Relaxed structures from a DFT study of Al on Te's site in free-standing monolayer 2H-MoTe2

They can include metastable forms and reference structures, such as a clean host or a free molecule. Learned potentials proposed many of the starting structures, and made any amorphous part.

A slab (AlMo36Te71, charge -1), relaxed in HSE06:
108
Lattice="21.0747 0 0 -10.5374 18.2512 0 0 0 20" pbc="T T F"
Te 3.573 2.012 8.154
Te 7.05 2.02 8.235
Te 14.022 2.02 8.235
Te 17.498 2.012 8.155
Te -1.777 5.13 8.155
Te 1.773 5.13 8.154
Te -3.522 8.137 8.234
Te 3.518 8.137 8.234
Te -1.757 11.162 8.248
Te 1.753 11.162 8.248
Te -7.008 14.174 8.235
Te -3.505 14.19 8.248
Te 3.502 14.191 8.249
Te 7.004 14.175 8.235
Te -8.739 17.189 8.155
Te -1.75 17.23 8.248
Te 1.747 17.23 8.249
Te 8.736 17.189 8.155
Te -0.002 2.026 8.342
Te 10.536 2.025 8.282
Te 5.259 5.064 8.286
Te 8.781 5.069 8.259
Te 12.29 5.069 8.259
Te 15.813 5.063 8.288
Te -0.002 8.118 8.274
Te 7.024 8.112 8.259
Te 10.535 8.11 8.288
Te 14.047 8.112 8.259
Te -5.269 11.153 8.281
Te 5.265 11.154 8.282
Te 8.778 11.151 8.259
Te 12.292 11.151 8.259
Te -0.002 14.194 8.275
Te 10.535 14.204 8.288
Te -5.264 17.232 8.274
Te 5.261 17.233 8.276
Mo 1.924 3.139 9.937
Mo 19.146 3.139 9.938
Mo 10.535 18.054 9.939
Mo 3.462 0.027 9.998
Mo 7.055 0.013 10.037
Mo 14.016 0.013 10.038
Mo 17.61 0.028 9.999
Mo 5.277 2.974 10.02
Mo 15.794 2.973 10.021
Mo -0.002 6.027 9.998
Mo -3.461 6.125 10.021
Mo 3.458 6.125 10.02
Mo 7.04 6.093 10.047
Mo 14.03 6.093 10.048
Mo -1.787 9.145 10.037
Mo 1.783 9.145 10.037
Mo 10.535 12.146 10.048
Mo -3.494 12.178 10.049
Mo -0.002 12.152 10.047
Mo 3.49 12.179 10.049
Mo -8.72 15.233 10.021
Mo -5.267 15.173 10.037
Mo -1.771 15.215 10.047
Mo 1.767 15.215 10.047
Mo 5.263 15.173 10.038
Mo 8.715 15.233 10.022
Mo -0.002 18.226 10.049
Mo 8.764 3.046 10.051
Mo 12.307 3.046 10.051
Mo 10.535 6.063 10.056
Mo 5.264 9.109 10.05
Mo 8.762 9.134 10.056
Mo 12.309 9.134 10.056
Mo 15.807 9.109 10.051
Mo 7.036 12.177 10.051
Mo 14.036 12.177 10.051
Al -0.001 2.027 11.158
Te 3.475 2.025 11.814
Te 7.017 2.02 11.841
Te 10.535 2.023 11.821
Te 14.053 2.02 11.842
Te 17.596 2.025 11.816
Te -1.739 5.04 11.814
Te 1.735 5.039 11.813
Te 5.236 5.051 11.774
Te 8.772 5.066 11.845
Te 12.298 5.066 11.846
Te 15.834 5.051 11.774
Te -3.505 8.11 11.841
Te -0.002 8.082 11.772
Te 3.501 8.109 11.841
Te 7.017 8.106 11.845
Te 10.535 8.11 11.826
Te 14.054 8.106 11.846
Te -5.267 11.154 11.82
Te -1.755 11.15 11.841
Te 1.751 11.15 11.841
Te 5.263 11.154 11.821
Te 8.78 11.16 11.846
Te 12.291 11.16 11.846
Te -7.023 14.202 11.842
Te -3.514 14.198 11.841
Te -0.002 14.194 11.82
Te 3.511 14.198 11.842
Te 7.019 14.202 11.842
Te 10.535 14.229 11.774
Te -1.762 17.234 11.841
Te 1.758 17.234 11.842
Te -8.798 17.267 11.814
Te -5.295 17.25 11.772
Te 5.292 17.251 11.773
Te 8.796 17.268 11.816

A slab (AlMo36Te71, charge +1, net moment 2 μB), relaxed in rev-vdW-DF2:
108
Lattice="21.2289 0 0 -10.6145 18.3848 0 0 0 20" pbc="T T F"
Te 3.577 2.045 8.144
Te 17.653 2.044 8.144
Te -1.788 5.139 8.145
Te 1.79 5.139 8.144
Te -8.827 17.331 8.144
Te 8.827 17.33 8.143
Te 7.09 2.049 8.215
Te 10.615 2.045 8.235
Te 14.139 2.049 8.215
Te 5.309 5.108 8.234
Te 8.85 5.111 8.226
Te 12.379 5.111 8.226
Te 15.921 5.107 8.236
Te -3.55 8.179 8.216
Te 0 8.161 8.242
Te 3.55 8.18 8.215
Te 7.082 8.173 8.226
Te 10.615 8.172 8.23
Te 14.147 8.173 8.226
Te -5.309 11.234 8.235
Te -1.77 11.235 8.218
Te 1.77 11.235 8.218
Te 5.309 11.234 8.235
Te 8.847 11.23 8.226
Te 12.382 11.23 8.226
Te -7.075 14.285 8.215
Te -3.538 14.298 8.218
Te 0 14.299 8.232
Te 3.538 14.298 8.218
Te 7.075 14.285 8.215
Te 10.614 14.299 8.237
Te -5.316 17.368 8.243
Te -1.768 17.364 8.217
Te 1.767 17.364 8.217
Te 5.315 17.367 8.243
Te 0.001 2.043 8.276
Mo 3.47 0.04 10.005
Mo 7.089 0.016 10.03
Mo 14.139 0.016 10.03
Mo 17.759 0.04 10.005
Mo 5.297 3.039 10.024
Mo 15.933 3.037 10.024
Mo 1.875 3.124 9.959
Mo 8.84 3.073 10.04
Mo 12.389 3.073 10.04
Mo 19.355 3.123 9.959
Mo -3.51 6.132 10.024
Mo 0.001 6.051 10.006
Mo 3.512 6.132 10.024
Mo 7.085 6.133 10.038
Mo 10.615 6.131 10.043
Mo 14.144 6.133 10.038
Mo -1.789 9.195 10.031
Mo 1.789 9.195 10.03
Mo 5.312 9.184 10.04
Mo 8.847 9.192 10.043
Mo 12.382 9.192 10.043
Mo 15.917 9.184 10.041
Mo 0 12.245 10.034
Mo 10.614 12.246 10.038
Mo -3.53 12.261 10.036
Mo 3.53 12.26 10.036
Mo 7.087 12.257 10.04
Mo 14.142 12.258 10.041
Mo -8.826 15.344 10.024
Mo -5.315 15.301 10.031
Mo -1.779 15.326 10.034
Mo 1.778 15.326 10.034
Mo 5.315 15.3 10.03
Mo 8.825 15.345 10.024
Mo 10.613 18.263 9.959
Mo 0 18.376 10.036
Al 0.002 2.043 11.331
Te 3.511 2.044 11.846
Te 7.07 2.046 11.849
Te 10.614 2.041 11.843
Te 14.159 2.045 11.849
Te 17.719 2.043 11.846
Te -1.756 5.082 11.845
Te 1.757 5.083 11.845
Te 5.3 5.102 11.824
Te 15.93 5.102 11.824
Te 0 8.137 11.803
Te -3.538 8.164 11.849
Te 3.538 8.164 11.849
Te -5.306 11.236 11.843
Te -1.768 11.23 11.849
Te 1.768 11.23 11.849
Te 5.306 11.236 11.843
Te -3.541 14.302 11.849
Te 0 14.299 11.837
Te 3.541 14.302 11.849
Te 10.614 14.31 11.822
Te -8.86 17.388 11.846
Te -5.337 17.38 11.802
Te -1.774 17.365 11.849
Te 1.773 17.364 11.849
Te 5.336 17.38 11.802
Te 8.859 17.388 11.846
Te 8.846 5.109 11.856
Te 12.384 5.109 11.856
Te 7.078 8.17 11.856
Te 10.615 8.171 11.856
Te 14.151 8.17 11.856
Te 8.847 11.234 11.857
Te 12.382 11.234 11.857
Te -7.082 14.303 11.85
Te 7.081 14.303 11.85

A slab (AlMo36Te71, net moment 1 μB), relaxed in rev-vdW-DF2:
108
Lattice="21.2289 0 0 -10.6145 18.3848 0 0 0 20" pbc="T T F"
Te -1.781 5.165 8.13
Te 1.776 5.16 8.135
Te -8.807 17.31 8.135
Te 8.81 17.312 8.14
Te 3.553 2.047 8.177
Te 7.082 2.045 8.226
Te 14.144 2.046 8.227
Te 17.672 2.05 8.178
Te 8.842 5.104 8.242
Te 12.382 5.104 8.242
Te -3.549 8.187 8.218
Te -0.001 8.182 8.246
Te 3.545 8.186 8.219
Te 7.075 8.166 8.236
Te 14.149 8.166 8.235
Te -5.306 11.233 8.245
Te -1.77 11.247 8.222
Te 1.769 11.247 8.223
Te 5.304 11.232 8.247
Te 8.842 11.223 8.232
Te 12.383 11.223 8.231
Te -7.066 14.276 8.216
Te -3.534 14.301 8.224
Te 0 14.306 8.244
Te 3.535 14.302 8.226
Te 7.064 14.277 8.217
Te 10.613 14.288 8.243
Te -5.311 17.367 8.25
Te -1.768 17.367 8.233
Te 1.768 17.368 8.233
Te -0.004 2.028 8.308
Te 10.613 2.045 8.257
Te 5.293 5.103 8.258
Te 15.931 5.105 8.257
Te 10.612 8.162 8.253
Te 5.313 17.369 8.253
Mo 3.472 0.009 10.012
Mo 7.088 0.016 10.043
Mo 14.141 0.018 10.045
Mo 17.757 0.015 10.014
Mo 5.297 3.024 10.036
Mo 15.928 3.028 10.036
Mo 1.843 3.184 9.965
Mo 19.38 3.195 9.967
Mo -3.49 6.148 10.029
Mo -0.006 6.073 10.004
Mo 3.485 6.148 10.031
Mo -1.794 9.211 10.034
Mo 1.791 9.21 10.035
Mo 5.305 9.179 10.048
Mo 15.92 9.181 10.046
Mo -0.001 12.25 10.041
Mo 10.613 12.232 10.041
Mo -3.527 12.266 10.043
Mo 3.526 12.267 10.044
Mo 7.083 12.255 10.046
Mo 14.143 12.255 10.044
Mo -8.813 15.331 10.02
Mo -5.311 15.298 10.035
Mo -1.781 15.329 10.045
Mo 1.78 15.329 10.046
Mo 5.312 15.299 10.038
Mo 8.811 15.329 10.021
Mo 10.621 18.189 9.954
Mo 8.829 3.066 10.057
Mo 12.397 3.067 10.057
Mo 7.079 6.132 10.051
Mo 10.612 6.114 10.057
Mo 14.145 6.133 10.051
Mo 8.834 9.191 10.052
Mo 12.39 9.191 10.052
Mo 0 18.374 10.052
Al -0.015 1.942 11.272
Te 3.473 2.046 11.829
Te 17.752 2.052 11.832
Te 5.277 5.098 11.823
Te 15.947 5.101 11.823
Te -0.002 8.155 11.801
Te -5.305 11.236 11.845
Te 5.303 11.235 11.846
Te -0.001 14.302 11.844
Te 10.614 14.306 11.812
Te -5.337 17.374 11.81
Te 5.338 17.377 11.812
Te 7.059 2.041 11.868
Te 10.613 2.041 11.855
Te 14.167 2.043 11.869
Te -1.74 5.109 11.866
Te 1.733 5.103 11.861
Te 8.836 5.104 11.87
Te 12.389 5.105 11.87
Te -3.534 8.173 11.856
Te 3.529 8.172 11.858
Te 7.069 8.167 11.866
Te 10.612 8.167 11.856
Te 14.155 8.168 11.865
Te -1.769 11.238 11.857
Te 1.766 11.238 11.857
Te 8.844 11.233 11.863
Te 12.382 11.233 11.862
Te -7.079 14.298 11.853
Te -3.543 14.304 11.858
Te 3.542 14.305 11.859
Te 7.078 14.299 11.856
Te -8.86 17.364 11.855
Te -1.776 17.365 11.862
Te 1.776 17.366 11.863
Te 8.864 17.365 11.853

A slab (AlMo36Te71, charge -1), relaxed in rev-vdW-DF2:
108
Lattice="21.2289 0 0 -10.6145 18.3848 0 0 0 20" pbc="T T F"
Te 3.593 2.027 8.14
Te 17.636 2.026 8.137
Te -1.782 5.161 8.136
Te 1.783 5.161 8.139
Te -8.803 17.322 8.138
Te 8.805 17.321 8.137
Te 7.098 2.038 8.213
Te 14.129 2.037 8.21
Te 8.845 5.105 8.237
Te 12.382 5.105 8.234
Te -3.545 8.192 8.208
Te 0.001 8.18 8.242
Te 3.546 8.192 8.212
Te 7.076 8.17 8.236
Te 14.152 8.17 8.232
Te -5.304 11.236 8.248
Te -1.767 11.244 8.22
Te 1.769 11.244 8.222
Te 8.845 11.232 8.235
Te 12.385 11.233 8.233
Te -7.059 14.281 8.21
Te -3.529 14.296 8.221
Te 0.001 14.3 8.242
Te 3.531 14.295 8.222
Te 7.062 14.28 8.211
Te -5.298 17.359 8.244
Te -1.762 17.359 8.223
Te 1.762 17.358 8.222
Te 5.3 17.357 8.243
Te 0.001 2.041 8.321
Te 10.614 2.04 8.252
Te 5.298 5.101 8.258
Te 15.93 5.1 8.253
Te 10.614 8.169 8.258
Te 5.306 11.235 8.251
Te 10.616 14.307 8.255
Mo 1.927 3.155 9.946
Mo 19.301 3.155 9.943
Mo 10.615 18.198 9.944
Mo 3.5 0.021 10.001
Mo 7.105 0.012 10.034
Mo 14.125 0.011 10.032
Mo 17.731 0.021 9.998
Mo 5.313 3.004 10.022
Mo 15.916 3.003 10.017
Mo 8.833 3.065 10.049
Mo 12.396 3.065 10.046
Mo -0.001 6.084 9.998
Mo 7.088 6.134 10.046
Mo 14.14 6.134 10.041
Mo -3.49 6.163 10.015
Mo 3.488 6.163 10.021
Mo -1.793 9.21 10.03
Mo 1.793 9.211 10.033
Mo 5.303 9.18 10.048
Mo 15.926 9.18 10.043
Mo 0.001 12.246 10.04
Mo 10.616 12.24 10.043
Mo -3.52 12.266 10.041
Mo 3.522 12.266 10.044
Mo 7.085 12.265 10.047
Mo 14.146 12.265 10.044
Mo -8.788 15.343 10.018
Mo -5.302 15.29 10.032
Mo -1.777 15.325 10.041
Mo 1.779 15.325 10.041
Mo 5.305 15.29 10.033
Mo 8.791 15.343 10.018
Mo 0.001 18.364 10.044
Mo 10.614 6.111 10.053
Mo 8.832 9.199 10.053
Mo 12.397 9.199 10.05
Al -0.001 2.04 11.201
Te 3.502 2.037 11.838
Te 10.615 2.037 11.843
Te 17.726 2.037 11.835
Te -1.748 5.079 11.834
Te 1.745 5.079 11.838
Te 5.276 5.089 11.802
Te 15.952 5.089 11.797
Te -0.001 8.149 11.797
Te 10.615 8.17 11.847
Te -5.302 11.236 11.839
Te 5.303 11.237 11.843
Te 0.001 14.299 11.839
Te 10.616 14.331 11.799
Te -8.858 17.394 11.836
Te -5.325 17.373 11.799
Te 5.327 17.374 11.798
Te 8.86 17.394 11.836
Te 7.069 2.035 11.86
Te 14.16 2.035 11.857
Te 8.839 5.102 11.864
Te 12.392 5.102 11.861
Te -3.529 8.168 11.854
Te 3.528 8.169 11.859
Te 7.069 8.166 11.864
Te 14.16 8.166 11.859
Te -1.766 11.233 11.855
Te 1.766 11.234 11.857
Te 8.847 11.242 11.862
Te 12.385 11.242 11.86
Te -7.072 14.307 11.857
Te -3.537 14.301 11.856
Te 3.539 14.302 11.857
Te 7.075 14.307 11.858
Te -1.771 17.36 11.858
Te 1.773 17.36 11.857
